Relaxed point defects in Bi4MgO9 (P2/c)

Each is one defect in a periodic cell, named by the atoms that it adds and removes. Nearby atoms may have rearranged, and its site needn't be the most stable one. Unless it was free, the lattice is the bulk crystal's, which may come from another functional.

One Mg vacancy (Bi16Mg3O36, charge -2), loosely relaxed in r2SCAN:
55
Lattice="8.26 -5.6588 -0.0192 -8.26 -5.6588 0.0192 -1.0803 -5.6588 -8.5183" pbc="T T T"
O -3.674 -13.876 -8.483
O 4.258 -11.332 -8.088
Bi 0.205 -10.275 -8.078
O -3.502 -8.31 -8.078
Bi -8.074 -10.23 -7.987
O -3.655 -11.225 -7.718
O -0.835 -12.176 -7.569
O -0.944 -6.394 -7.455
Bi 2.929 -12.884 -7.31
Bi -5.293 -12.79 -7.324
O -0.939 -9.175 -6.78
O -0.519 -14.75 -6.492
O -6.936 -11.131 -6.401
O 1.193 -11.141 -6.37
Mg -2.87 -9.753 -6.387
O 3.006 -9.09 -6.311
O -4.798 -9.174 -5.992
Bi -0.452 -12.796 -5.453
Bi -0.405 -7.226 -5.484
O -4.792 -6.39 -5.322
O 3.353 -6.519 -5.224
O -2.088 -11.228 -5.057
Bi 2.329 -10.233 -4.786
Bi -5.941 -10.275 -4.694
O -2.236 -8.307 -4.697
O -1.734 -5.674 -4.704
O 6.189 -8.221 -4.308
O -7.073 -8.709 -3.839
O 1.24 -8.706 -3.789
Bi -3.339 -6.72 -3.821
Bi 4.898 -6.692 -3.804
O 1.024 -11.391 -3.515
O 1.004 -5.773 -3.532
O 3.886 -10.448 -3.384
O -4.406 -10.504 -3.276
Bi -0.634 -4.185 -3.086
Bi -0.537 -9.795 -2.961
O -4.553 -7.786 -2.563
O 3.755 -7.766 -2.446
O 6.022 -5.874 -2.201
Mg -6.458 -7.246 -2.117
Mg 1.799 -7.243 -2.137
O -2.422 -5.869 -2.073
O -0.159 -7.767 -1.829
O -0.104 -2.128 -1.693
Bi -4.124 -4.134 -1.296
Bi 4.236 -4.186 -1.185
O -0.25 -4.846 -0.979
O -0.288 -10.45 -0.892
O 2.6 -5.775 -0.738
O -5.685 -5.73 -0.738
O 2.357 -8.704 -0.484
Bi -1.3 -6.691 -0.471
Bi 6.939 -6.723 -0.454
O 2.412 -3.051 -0.425

One Mg vacancy (Bi16Mg3O36, charge -1, atomic moments summing to 0.9 μB), loosely relaxed in r2SCAN:
55
Lattice="8.26 -5.6588 -0.0192 -8.26 -5.6588 0.0192 -1.0803 -5.6588 -8.5183" pbc="T T T"
O -3.685 -13.871 -8.447
O 4.237 -11.317 -8.08
O -3.496 -8.302 -8.056
Bi -8.007 -10.26 -8.001
Bi 0.239 -10.265 -8.046
O -3.698 -11.195 -7.746
O -0.887 -12.225 -7.524
Bi -5.307 -12.751 -7.364
O -0.944 -6.359 -7.426
Bi 2.914 -12.911 -7.32
O -0.932 -9.178 -6.776
O -6.862 -11.261 -6.456
O 2.406 -9.067 -6.471
Mg -2.871 -9.723 -6.388
O 0.107 -14.724 -6.324
O 1.119 -11.264 -6.317
O -4.81 -9.18 -5.998
Bi -0.396 -7.252 -5.472
Bi -0.435 -12.752 -5.411
O 3.463 -12.016 -5.368
O 3.405 -6.567 -5.268
O -2.043 -11.196 -5.03
Bi 2.265 -10.261 -4.773
Bi -5.98 -10.266 -4.727
O -2.246 -8.301 -4.718
O -1.718 -5.658 -4.713
O 6.205 -8.214 -4.346
O -7.049 -8.701 -3.754
Bi -3.328 -6.698 -3.846
Bi 4.909 -6.669 -3.807
O 1.241 -8.732 -3.731
O 0.992 -5.78 -3.568
O 0.951 -11.429 -3.533
O 3.878 -10.413 -3.426
O -4.442 -10.515 -3.308
Bi -0.622 -4.181 -3.046
Bi -0.572 -9.771 -2.925
O -4.518 -7.773 -2.578
O 3.772 -7.741 -2.455
O 6.02 -5.844 -2.193
Mg -6.46 -7.328 -2.117
Mg 1.8 -7.258 -2.137
O -2.42 -5.844 -2.082
O -0.173 -7.743 -1.82
O -0.142 -2.114 -1.677
Bi -4.09 -4.111 -1.331
Bi 4.222 -4.181 -1.228
O -0.217 -4.857 -0.948
O -0.279 -10.414 -0.85
O -5.612 -5.77 -0.721
O 2.609 -5.781 -0.703
O 2.358 -8.732 -0.545
Bi -1.308 -6.668 -0.469
O 2.387 -3.043 -0.505
Bi 6.926 -6.699 -0.429

One Bi vacancy (Bi15Mg4O36, charge -3), loosely relaxed in r2SCAN:
55
Lattice="8.26 -5.6588 -0.0192 -8.26 -5.6588 0.0192 -1.0803 -5.6588 -8.5183" pbc="T T T"
O -3.605 -13.938 -8.318
Bi -7.983 -10.175 -8.108
Bi 0.227 -10.251 -8.019
O -3.389 -8.281 -8.013
O 4.518 -11.209 -7.911
O -3.599 -11.299 -7.724
O -0.817 -12.121 -7.551
O -0.938 -6.359 -7.483
Bi 2.986 -13.032 -7.37
Bi -5.33 -12.652 -7.406
O -1.024 -14.79 -6.836
O -0.952 -9.133 -6.741
Mg 5.363 -9.814 -6.468
Mg -2.884 -9.746 -6.446
O -7.083 -10.986 -6.326
O 1.231 -11.021 -6.332
O -4.829 -9.206 -6.051
O 3.48 -9.156 -6.09
Bi -0.501 -12.889 -5.534
Bi -0.556 -7.127 -5.502
O -4.934 -6.522 -5.28
O 3.292 -6.42 -5.287
O -2.047 -11.251 -5.032
O -2.065 -5.54 -5.007
Bi -5.983 -10.253 -4.673
Bi 2.413 -10.248 -4.696
O 6.006 -8.283 -4.692
O -2.319 -8.234 -4.655
O -7.144 -8.695 -3.904
O 1.186 -8.71 -3.928
Bi 4.838 -6.732 -3.861
Bi -3.454 -6.668 -3.77
O 0.996 -11.394 -3.501
O 0.938 -5.722 -3.453
O 3.882 -10.517 -3.263
O -4.379 -10.438 -3.331
Bi -0.531 -9.823 -3.038
Bi -0.669 -4.193 -2.97
O 3.701 -7.73 -2.57
O -4.56 -7.808 -2.425
O -2.076 -6.073 -2.278
O 5.986 -5.968 -2.205
Mg 1.875 -7.284 -2.005
Mg -6.451 -7.13 -2.041
O -0.019 -7.909 -1.693
O -0.073 -2.192 -1.711
Bi 4.22 -4.169 -1.238
O -0.207 -10.535 -1.009
O -0.23 -4.853 -0.935
O 2.62 -5.716 -0.752
O -5.745 -5.924 -0.551
Bi -1.246 -6.764 -0.479
Bi 6.99 -6.725 -0.479
O 2.487 -3.056 -0.294
O 2.395 -8.511 -0.176

One Bi vacancy (Bi15Mg4O36, charge -5), loosely relaxed in r2SCAN:
55
Lattice="8.26 -5.6588 -0.0192 -8.26 -5.6588 0.0192 -1.0803 -5.6588 -8.5183" pbc="T T T"
O -3.609 -13.905 -8.288
O -3.497 -8.309 -8.217
Bi 0.23 -15.805 -8.138
O -3.653 -11.265 -7.853
O 4.586 -11.238 -7.877
Bi 0.272 -10.083 -7.901
Bi -5.395 -12.614 -7.509
O -0.942 -12.08 -7.497
O -0.796 -6.411 -7.533
Bi 2.971 -12.907 -7.403
O -1.098 -14.807 -6.862
Mg -2.961 -9.885 -6.559
O -1.245 -8.937 -6.61
O -7.019 -10.861 -6.382
Mg 5.288 -9.792 -6.411
O 1.147 -11.265 -6.173
O 3.336 -9.252 -6.163
O -4.715 -9.147 -6.001
Bi -0.604 -12.921 -5.561
Bi -0.562 -7.216 -5.463
O 3.307 -6.377 -5.364
O -4.847 -6.523 -5.278
O -2.11 -5.578 -5.094
O -2.124 -11.277 -5.007
O 5.809 -8.333 -4.821
Bi 2.347 -10.342 -4.705
Bi -5.919 -10.212 -4.703
O 0.949 -8.839 -4.247
O -2.095 -8.165 -4.158
O -7.098 -8.669 -3.963
Bi 4.738 -6.804 -3.868
Bi -3.41 -6.591 -3.736
O 1.016 -5.67 -3.453
O 1.048 -11.405 -3.34
O -4.378 -10.489 -3.297
O 3.865 -10.448 -3.294
Bi -0.6 -9.867 -3.068
Bi -0.551 -4.176 -2.912
O 3.432 -7.799 -2.744
O -4.532 -7.769 -2.504
O 6.034 -6.248 -2.245
O -2.111 -5.927 -2.218
Mg -6.359 -7.126 -1.981
Mg 1.888 -7.093 -1.779
O 0.016 -7.936 -1.747
O 0.09 -2.298 -1.573
Bi 4.338 -4.154 -1.231
O -0.297 -10.524 -0.972
O -0.028 -5.049 -1.037
O -5.697 -5.802 -0.592
O 2.915 -5.735 -0.64
Bi -1.229 -6.777 -0.514
O 2.772 -2.931 -0.394
Bi -1.205 -1.127 -0.431
O 2.303 -8.415 -0.099

One Bi vacancy (Bi15Mg4O36, charge -2, atomic moments summing to 0.9 μB), loosely relaxed in r2SCAN:
55
Lattice="8.26 -5.6588 -0.0192 -8.26 -5.6588 0.0192 -1.0803 -5.6588 -8.5183" pbc="T T T"
O 1.368 -14.09 -8.505
O -3.6 -13.943 -8.351
Bi -8.02 -10.165 -8.073
Bi 0.243 -10.258 -8.01
O -3.419 -8.293 -8.031
O 4.452 -11.246 -7.912
O -3.56 -11.302 -7.739
O -0.804 -12.104 -7.519
O -0.998 -6.333 -7.458
Bi -5.289 -12.644 -7.427
Bi 3.014 -13.007 -7.344
O -1.043 -14.77 -6.831
O -0.952 -9.137 -6.756
O 1.298 -11.056 -6.367
Mg -2.874 -9.764 -6.406
Mg 5.39 -9.82 -6.363
O -7.097 -10.997 -6.327
O 3.514 -9.12 -6.066
O -4.829 -9.173 -6.045
Bi -0.488 -12.868 -5.498
Bi -0.558 -7.142 -5.503
O -4.907 -6.496 -5.317
O 3.333 -6.367 -5.346
O -2.04 -11.237 -4.986
O -2.073 -5.537 -4.969
Bi -5.991 -10.244 -4.689
Bi 2.404 -10.21 -4.713
O -2.34 -8.253 -4.689
O 6.019 -8.284 -4.676
O 1.086 -8.714 -4.058
O -7.191 -8.703 -3.948
Bi 4.817 -6.745 -3.872
Bi -3.449 -6.702 -3.763
O 0.968 -11.367 -3.525
O 0.937 -5.723 -3.471
O -4.426 -10.469 -3.313
O -4.428 -4.917 -3.233
Bi -0.559 -9.813 -3.038
Bi -0.681 -4.207 -2.976
O 3.584 -7.798 -2.718
O -4.609 -7.809 -2.441
O -1.999 -6.192 -2.309
O 5.935 -6.015 -2.187
Mg -6.475 -7.052 -2.07
Mg 1.871 -7.111 -2.067
O -0.057 -2.201 -1.709
O 0.118 -7.967 -1.592
Bi 4.235 -4.152 -1.234
O -0.218 -10.56 -1.011
O -0.167 -4.903 -0.966
O 2.674 -5.732 -0.724
O -5.767 -5.857 -0.563
Bi -1.195 -6.795 -0.464
Bi 6.986 -6.743 -0.489
O 2.522 -3.068 -0.246

One O vacancy (Bi16Mg4O35, charge +2), loosely relaxed in r2SCAN:
55
Lattice="8.26 -5.6588 -0.0192 -8.26 -5.6588 0.0192 -1.0803 -5.6588 -8.5183" pbc="T T T"
O -3.601 -8.322 -8.31
O -3.427 -14.039 -8.123
Bi 0.165 -10.256 -8.103
Bi -8.197 -10.201 -7.895
O -3.688 -11.328 -7.753
O 4.624 -11.335 -7.74
O -0.781 -6.522 -7.581
O -0.778 -12.155 -7.54
Bi 2.989 -12.794 -7.293
Bi -5.151 -12.977 -7.193
O -1.031 -9.165 -6.797
O -1.033 -14.798 -6.615
O -6.906 -11.091 -6.514
O 1.286 -10.972 -6.417
Mg 5.365 -9.892 -6.366
Mg -2.873 -9.872 -6.326
O -4.753 -9.158 -6.022
O 3.545 -9.179 -5.967
Bi -0.51 -7.3 -5.519
Bi -0.464 -12.759 -5.436
O -4.936 -6.482 -5.219
O 3.377 -6.528 -5.209
O -2.034 -11.238 -4.966
O -2.054 -5.665 -4.993
Bi -5.92 -10.292 -4.768
Bi 2.323 -10.269 -4.694
O -2.236 -8.359 -4.568
O 6.077 -8.284 -4.508
O -7.169 -8.779 -4.004
O 1.187 -8.705 -3.884
Bi -3.421 -6.803 -3.785
Bi 4.919 -6.723 -3.764
O 0.937 -11.444 -3.566
O 0.983 -5.799 -3.624
O -4.443 -10.544 -3.282
O -4.466 -4.942 -3.194
Bi -0.656 -4.306 -3.113
Bi -0.571 -9.789 -2.978
O -4.665 -7.827 -2.489
Mg -6.657 -7.513 -2.493
O 3.77 -7.853 -2.428
Mg 1.798 -7.213 -2.251
O -2.298 -6.067 -2.142
O 5.92 -5.875 -2.092
O -0.261 -2.253 -1.9
O -0.022 -7.913 -1.681
Bi 4.11 -4.133 -1.277
Bi -3.8 -3.994 -1.286
O -0.068 -10.652 -1.022
O -0.272 -4.921 -1.012
O 2.626 -5.77 -0.746
Bi 7.003 -6.795 -0.512
O 2.305 -3.032 -0.497
O 2.525 -9.091 -0.449
Bi -1.235 -6.793 -0.431

One O vacancy (Bi16Mg4O35, charge -2), loosely relaxed in r2SCAN:
55
Lattice="8.26 -5.6588 -0.0192 -8.26 -5.6588 0.0192 -1.0803 -5.6588 -8.5183" pbc="T T T"
Bi 0.207 -10.207 -8.073
O -3.332 -13.936 -8.044
Bi -7.964 -10.087 -8.005
O -3.463 -8.19 -7.969
O 4.58 -11.089 -7.856
O -3.651 -11.184 -7.802
O -5.871 -9.142 -7.711
Bi 2.931 -12.586 -7.479
O -0.717 -12.135 -7.527
O -0.925 -6.306 -7.503
Bi -5.248 -12.807 -7.26
O -0.899 -9.112 -6.777
O -0.919 -14.745 -6.423
O 1.367 -10.883 -6.431
Mg -2.703 -9.775 -6.378
Mg 5.461 -9.785 -6.444
O 1.195 -5.678 -6.394
O 3.623 -9.141 -5.948
Bi -0.464 -7.017 -5.525
Bi -0.509 -12.871 -5.373
O -5.031 -6.602 -5.28
O 3.346 -6.476 -5.26
O -2.193 -11.258 -4.985
O -2.116 -5.592 -4.974
Bi -6.011 -10.071 -4.837
O -2.535 -8.401 -4.795
Bi 2.411 -10.218 -4.698
O 6.07 -8.254 -4.349
O 1.215 -8.631 -4.009
O -7.412 -8.593 -3.904
Bi -3.472 -6.819 -3.863
Bi 4.751 -6.772 -3.746
O 0.807 -5.626 -3.701
O 1.045 -11.296 -3.457
O -4.342 -4.956 -3.275
O 3.471 -5.111 -3.139
Bi -0.509 -9.758 -3.021
Bi -0.724 -4.086 -3.022
O -4.743 -7.977 -2.698
Mg 1.798 -6.955 -2.523
O 3.57 -7.905 -2.443
O -2.345 -6.31 -2.089
O 5.799 -5.967 -2.109
Mg -6.467 -7.128 -2.025
O 0.169 -7.885 -1.703
O -0.113 -2.195 -1.67
Bi 4.147 -4.099 -1.385
O -0.25 -10.605 -1.1
O -0.247 -4.906 -0.973
Bi -3.778 -4.329 -0.977
O -5.33 -5.808 -0.716
O 2.624 -5.709 -0.727
Bi 6.984 -6.682 -0.458
Bi -1.122 -6.823 -0.444
O 2.412 -3.005 -0.421

One O vacancy (Bi16Mg4O35, charge +1, atomic moments summing to 0.9 μB), loosely relaxed in r2SCAN:
55
Lattice="8.26 -5.6588 -0.0192 -8.26 -5.6588 0.0192 -1.0803 -5.6588 -8.5183" pbc="T T T"
O -3.488 -14.092 -8.266
O -3.626 -8.289 -8.195
Bi 0.138 -10.226 -8.11
Bi 0.052 -15.627 -7.984
O 4.355 -11.285 -7.988
O -3.683 -11.372 -7.801
O -0.746 -12.126 -7.521
Bi 2.866 -12.836 -7.344
O -1.348 -6.098 -7.326
Bi -5.148 -13.007 -7.207
O -1.113 -9.041 -6.964
O -1.201 -14.673 -6.576
O -7.085 -11.127 -6.472
Mg 5.383 -10.176 -6.502
O 1.32 -10.843 -6.449
Mg -2.93 -9.775 -6.376
O -4.859 -9.181 -6.028
O 3.714 -9.161 -5.934
Bi -0.625 -7.218 -5.586
Bi -0.479 -12.805 -5.425
O -4.853 -6.413 -5.306
O 3.35 -6.55 -5.209
O -2.067 -11.233 -5.098
O -2.109 -5.626 -4.858
Bi -6.008 -10.348 -4.794
Bi 2.405 -10.242 -4.733
O -2.355 -8.357 -4.733
O 6.206 -8.182 -4.224
O -7.199 -8.812 -3.944
O 1.323 -8.723 -3.783
Bi -3.476 -6.873 -3.763
Bi 4.934 -6.619 -3.796
O 0.923 -11.452 -3.725
O 0.945 -5.861 -3.593
O -4.478 -10.511 -3.313
O -4.555 -5.035 -3.092
Bi -0.678 -4.348 -3.103
Bi -0.41 -9.836 -2.901
O -4.762 -7.816 -2.458
Mg -6.746 -7.371 -2.476
O 3.847 -7.754 -2.432
Mg 1.86 -7.221 -2.227
O -2.09 -6.376 -2.247
O 6.046 -5.802 -2.155
O -0.228 -2.383 -1.735
Bi -3.645 -3.898 -1.391
O 0.22 -8.16 -1.334
Bi 4.112 -4.159 -1.256
O 0.348 -11.048 -1.206
O -0.275 -5.005 -1.025
O 2.568 -5.751 -0.787
Bi 6.969 -6.792 -0.512
O 2.885 -9.019 -0.369
Bi -1.185 -6.873 -0.406
O 2.398 -3.013 -0.315

One interstitial Mg atom (Bi16Mg5O36, charge +2), loosely relaxed in r2SCAN:
57
Lattice="8.26 -5.6588 -0.0192 -8.26 -5.6588 0.0192 -1.0803 -5.6588 -8.5183" pbc="T T T"
Mg 0.127 -7.663 -8.363
O -3.575 -8.286 -8.321
O -3.529 -13.976 -8.223
Bi 0.067 -15.84 -8.063
Bi 0.287 -10.548 -8.078
O 4.423 -11.238 -7.811
O -3.601 -11.273 -7.724
O -0.773 -12.332 -7.615
O -1.039 -6.378 -7.415
Bi 2.99 -12.886 -7.222
Bi -5.156 -12.831 -7.243
O -0.808 -9.095 -7.079
O -1.055 -14.833 -6.678
Mg -2.744 -9.764 -6.47
O 1.326 -11.151 -6.37
O -7.019 -10.889 -6.39
Mg 5.371 -9.907 -6.322
O -4.644 -9.112 -5.968
O 3.563 -9.088 -5.94
Bi -0.527 -12.864 -5.474
Bi -0.382 -6.912 -5.256
O -4.752 -6.336 -5.269
O 3.211 -6.48 -5.199
O -2.092 -11.271 -5.097
O -2.007 -5.486 -4.793
Bi -5.922 -10.158 -4.719
Bi 2.297 -10.185 -4.738
O -2.113 -8.217 -4.58
O 6.028 -8.309 -4.544
O -7.078 -8.61 -3.87
O 1.123 -8.646 -3.91
Bi 4.813 -6.761 -3.882
O 0.816 -11.342 -3.688
Bi -3.39 -6.769 -3.738
O 0.87 -5.661 -3.617
O -4.45 -10.562 -3.285
Bi -0.685 -9.768 -3.078
O -4.8 -5.139 -3.067
Bi -0.581 -4.088 -2.957
O 3.72 -7.971 -2.582
O -4.593 -7.888 -2.487
Mg -6.446 -6.969 -2.497
O 5.947 -5.998 -2.267
Mg 1.801 -7.329 -2.156
O -2.405 -5.867 -2.088
O -0.192 -7.792 -1.911
O 0.112 -2.088 -1.492
Bi 4.26 -4.183 -1.258
Bi -4.139 -4.12 -1.255
O -0.413 -10.431 -0.957
O -0.16 -4.96 -1.005
O 2.708 -5.865 -0.834
O -5.971 -5.988 -0.568
O 2.3 -8.75 -0.527
Bi -1.285 -6.764 -0.504
Bi 6.858 -6.647 -0.513
O 2.635 -3.262 -0.07

One interstitial Bi atom (Bi17Mg4O36, charge +3), loosely relaxed in r2SCAN:
57
Lattice="8.26 -5.6588 -0.0192 -8.26 -5.6588 0.0192 -1.0803 -5.6588 -8.5183" pbc="T T T"
Bi 0.15 -10.508 -8.28
Bi 0.175 -15.812 -8.091
O -3.565 -13.867 -8.07
O -3.521 -8.253 -8.137
O -3.326 -11.085 -7.859
O -0.69 -12.362 -7.684
O 4.511 -11.228 -7.749
Bi -5.047 -12.186 -7.5
O -0.814 -6.41 -7.483
Bi 3.017 -12.874 -7.261
O -0.848 -9.225 -6.992
O -1.02 -14.863 -6.684
O -7.008 -10.899 -6.377
O 1.262 -10.736 -6.399
Mg -2.724 -9.661 -6.367
Mg 5.234 -9.665 -6.425
Bi 1.265 -8.484 -6.398
O -4.734 -9.209 -6.092
O 3.363 -9.227 -5.789
Bi -0.509 -12.879 -5.529
Bi -0.703 -6.537 -5.277
O 3.321 -6.413 -5.312
O -5.056 -6.706 -5.088
O -2.004 -11.232 -5.043
O -2.413 -5.428 -4.91
Bi -5.929 -10.153 -4.683
O 6.031 -8.256 -4.651
O -2.187 -8.212 -4.699
Bi 2.362 -10.516 -4.508
O 1.094 -8.847 -4.099
O -7.13 -8.625 -3.864
Bi 4.854 -6.706 -3.883
Bi -3.479 -6.915 -3.684
O 0.927 -5.664 -3.597
O 0.902 -11.482 -3.384
O -4.365 -10.499 -3.3
Bi -0.674 -9.872 -3.072
O -4.448 -5.064 -3.094
Bi -0.617 -3.943 -2.965
O 3.64 -7.906 -2.684
O -4.635 -7.965 -2.36
Mg 1.796 -7.192 -2.266
O -2.339 -6.127 -2.121
O 5.922 -6.053 -2.146
Mg -6.466 -7.199 -1.98
O -0.036 -7.964 -1.899
O -0.056 -2.248 -1.591
Bi -4.057 -3.939 -1.291
O -0.214 -5.069 -1.164
Bi 4.26 -4.212 -1.203
O -0.311 -10.494 -0.954
O 2.688 -5.822 -0.884
O -5.6 -5.658 -0.662
Bi -1.187 -6.917 -0.568
O 2.454 -8.622 -0.391
Bi 6.994 -6.704 -0.411
O 2.492 -3.182 -0.185

One interstitial Bi atom (Bi17Mg4O36, charge +5), loosely relaxed in r2SCAN:
57
Lattice="8.26 -5.6588 -0.0192 -8.26 -5.6588 0.0192 -1.0803 -5.6588 -8.5183" pbc="T T T"
O -3.173 -13.703 -8.421
O -3.547 -8.385 -8.227
Bi 0.266 -10.115 -8.05
Bi -7.853 -10.917 -8.036
O 4.645 -11.328 -7.736
O -0.929 -12.182 -7.61
O -0.804 -6.867 -7.616
O -3.769 -11.071 -7.495
Bi 3.022 -12.853 -7.275
Bi -5.092 -12.925 -7.145
O -0.958 -15.268 -6.795
O 1.297 -11.073 -6.451
O -0.875 -9.308 -6.537
O -6.776 -11.345 -6.373
Mg 5.38 -10.099 -6.179
Mg -2.835 -9.703 -6.18
O 3.59 -9.177 -6.076
O -4.746 -9.063 -5.947
Bi -0.438 -7.298 -5.364
Bi -0.28 -12.65 -5.346
O 3.373 -12.049 -5.284
O 3.434 -6.492 -5.174
O -2.006 -5.669 -4.851
O -1.9 -11.196 -4.792
Bi 2.29 -10.173 -4.796
Bi -5.885 -10.198 -4.711
O -2.218 -8.352 -4.514
O 6.147 -8.261 -4.549
O 1.034 -8.698 -3.995
O -7.104 -8.606 -3.99
Bi -3.443 -6.76 -3.793
O 0.829 -11.42 -3.73
Bi 4.895 -6.787 -3.746
O 0.939 -5.632 -3.671
O 3.763 -10.457 -3.378
O -4.434 -10.563 -3.243
Bi -0.79 -9.964 -3.176
Bi -0.631 -3.999 -3.165
O -4.568 -7.893 -2.548
O 3.583 -7.782 -2.48
Mg 1.797 -6.865 -2.356
Mg -6.485 -7.282 -2.292
O 5.883 -5.891 -2.089
O -2.558 -5.597 -2.133
O -0.197 -1.99 -1.996
O -0.127 -7.35 -1.725
Bi -4.245 -4.026 -1.365
Bi 4.172 -4.115 -1.266
O -5.566 -5.882 -1.007
O -0.156 -10.436 -0.91
O -0.257 -4.438 -0.919
O 2.55 -5.642 -0.799
Bi 6.924 -6.847 -0.498
Bi -1.485 -6.031 -0.47
O 2.459 -2.919 -0.337
O 2.083 -8.905 -0.108
Bi -0.006 -8.479 0.001

One interstitial O atom (Bi16Mg4O37, charge +2), loosely relaxed in r2SCAN:
57
Lattice="8.26 -5.6588 -0.0192 -8.26 -5.6588 0.0192 -1.0803 -5.6588 -8.5183" pbc="T T T"
O 1.846 -14.225 -8.215
O -3.68 -8.194 -8.239
O -3.496 -13.911 -8.042
Bi -8.181 -10.274 -8.011
Bi 0.255 -10.297 -8.027
O -3.744 -11.164 -7.878
O 4.608 -11.192 -7.722
O -0.829 -6.53 -7.589
O -0.925 -12.071 -7.464
Bi -5.278 -12.799 -7.276
Bi 3.057 -12.603 -7.283
O -0.969 -9.209 -6.767
O -0.99 -14.834 -6.676
O -6.978 -11.006 -6.436
O 1.297 -11.173 -6.349
Mg -2.867 -9.861 -6.295
Mg 5.346 -9.705 -6.288
O 3.378 -9.122 -6.019
O -4.739 -9.019 -5.995
Bi -0.543 -12.868 -5.454
Bi -0.467 -7.193 -5.506
O -4.838 -11.994 -5.324
O -4.893 -6.431 -5.235
O -2.016 -5.613 -4.967
O -2.086 -11.277 -4.898
Bi -5.938 -10.177 -4.756
Bi 2.285 -10.221 -4.664
O -2.216 -8.329 -4.617
O 5.947 -8.329 -4.622
O 1.003 -8.706 -3.978
O -7.106 -8.681 -3.863
Bi -3.348 -6.757 -3.788
Bi 4.766 -6.793 -3.786
O 0.931 -5.76 -3.701
O 0.955 -11.389 -3.503
O 3.87 -10.553 -3.334
O -4.563 -10.585 -3.198
Bi -0.725 -9.882 -3.072
Bi -0.568 -4.196 -3.033
O 3.502 -7.928 -2.627
O -4.544 -7.792 -2.475
Mg 1.574 -7.315 -2.473
Mg -6.499 -7.248 -2.187
O 5.811 -6.015 -2.103
O -2.39 -5.867 -2.062
O -0.346 -7.843 -1.942
O -0.142 -2.216 -1.772
Bi 4.275 -4.095 -1.271
Bi -3.955 -4.227 -1.243
O 0.052 -5.086 -1.11
O -0.363 -10.503 -0.958
O -5.698 -5.542 -0.778
O 1.762 -8.357 -0.526
Bi -1.27 -6.749 -0.452
Bi 6.979 -6.75 -0.509
O 2.437 -3.108 -0.454
O 3.012 -5.776 -0.382

One interstitial O atom (Bi16Mg4O37, charge -2), loosely relaxed in r2SCAN:
57
Lattice="8.26 -5.6588 -0.0192 -8.26 -5.6588 0.0192 -1.0803 -5.6588 -8.5183" pbc="T T T"
O -3.62 -8.277 -8.36
O -3.432 -13.968 -8.205
Bi -8.047 -10.261 -8.027
Bi 0.246 -10.113 -7.945
O 4.597 -11.267 -7.776
O -3.714 -11.21 -7.782
O -0.846 -6.485 -7.575
O -0.836 -12.051 -7.493
Bi 2.952 -12.78 -7.355
Bi -5.278 -13.029 -7.167
O -1.251 -9.117 -6.872
O -0.913 -14.825 -6.717
O 1.255 -11.237 -6.396
O -7.004 -11.109 -6.378
Mg -2.983 -9.904 -6.37
Mg 5.492 -9.901 -6.426
O 1.256 -8.702 -6.398
O -4.835 -9.166 -6.053
O 3.763 -9.114 -5.915
Bi -0.47 -7.369 -5.604
Bi -0.442 -12.779 -5.438
O 3.346 -12.052 -5.299
O 3.358 -6.483 -5.219
O -2.09 -11.269 -5.016
O -2.038 -5.551 -4.994
Bi 2.263 -10.113 -4.847
Bi -5.965 -10.261 -4.726
O -2.31 -8.308 -4.555
O 6.132 -8.277 -4.428
O -7.111 -8.688 -3.928
Bi -3.401 -6.665 -3.851
Bi 4.888 -6.742 -3.774
O 0.885 -11.346 -3.65
O 1.307 -8.682 -3.597
O 1.044 -5.723 -3.466
O -4.427 -10.501 -3.306
O 3.754 -10.496 -3.324
Bi -0.58 -4.193 -2.999
Bi -0.542 -9.703 -2.936
O -4.583 -7.773 -2.572
O 3.757 -7.773 -2.405
Mg -6.497 -7.208 -2.179
Mg 1.827 -7.208 -2.075
O -2.335 -5.924 -2.127
O 5.923 -5.854 -2.145
O -0.169 -2.111 -1.87
O -0.088 -7.774 -1.683
Bi -4.09 -4.194 -1.255
Bi 4.128 -4.045 -1.34
O -0.247 -10.499 -0.947
O -0.164 -4.838 -0.949
O -5.716 -5.721 -0.791
O 2.278 -3.026 -0.683
O 2.705 -5.688 -0.624
Bi 6.961 -6.741 -0.517
Bi -1.267 -6.666 -0.403
O 2.439 -8.688 -0.329

One interstitial O atom (Bi16Mg4O37, charge +1, atomic moments summing to 0.9 μB), loosely relaxed in r2SCAN:
57
Lattice="8.26 -5.6588 -0.0192 -8.26 -5.6588 0.0192 -1.0803 -5.6588 -8.5183" pbc="T T T"
O 1.757 -14.298 -8.334
O -3.62 -8.25 -8.243
O -3.473 -13.921 -8.042
Bi -8.153 -10.297 -8.012
Bi 0.238 -10.249 -8.033
O -3.741 -11.187 -7.859
O 4.641 -11.216 -7.72
O -0.803 -6.544 -7.585
O -0.913 -12.066 -7.481
Bi -5.262 -12.822 -7.265
Bi 3.037 -12.647 -7.27
O -1.006 -9.172 -6.785
O -0.959 -14.833 -6.697
O -6.985 -11.035 -6.407
O 1.222 -11.063 -6.313
Mg -2.874 -9.852 -6.314
Mg 5.371 -9.717 -6.325
O -4.736 -9.094 -5.998
O 3.412 -9.143 -6.023
Bi -0.516 -12.836 -5.473
Bi -0.483 -7.199 -5.498
O 3.4 -6.392 -5.304
O -4.943 -6.457 -5.163
O -2.025 -5.609 -4.98
O -2.07 -11.269 -4.916
Bi -5.926 -10.199 -4.744
Bi 2.299 -10.227 -4.661
O -2.235 -8.317 -4.608
O 5.976 -8.315 -4.637
O 1.034 -8.703 -3.962
O -7.088 -8.688 -3.855
Bi 4.796 -6.789 -3.784
Bi -3.365 -6.74 -3.781
O 0.942 -5.75 -3.662
O 0.965 -11.388 -3.479
O 3.891 -10.506 -3.321
O -4.52 -10.572 -3.211
Bi -0.702 -9.884 -3.054
Bi -0.571 -4.173 -3.031
O 3.54 -7.897 -2.592
Mg 1.593 -7.311 -2.467
O -4.536 -7.782 -2.448
Mg -6.491 -7.244 -2.166
O 5.837 -6.011 -2.104
O -2.384 -5.861 -2.067
O -0.367 -7.817 -1.976
O -0.137 -2.206 -1.778
Bi 4.235 -4.107 -1.254
Bi -3.939 -4.214 -1.229
O -0.016 -5.031 -1.084
O -0.339 -10.523 -0.958
O -5.675 -5.572 -0.769
O 1.662 -8.412 -0.651
Bi 6.983 -6.763 -0.487
Bi -1.273 -6.746 -0.458
O 2.888 -5.721 -0.46
O 2.423 -3.043 -0.438
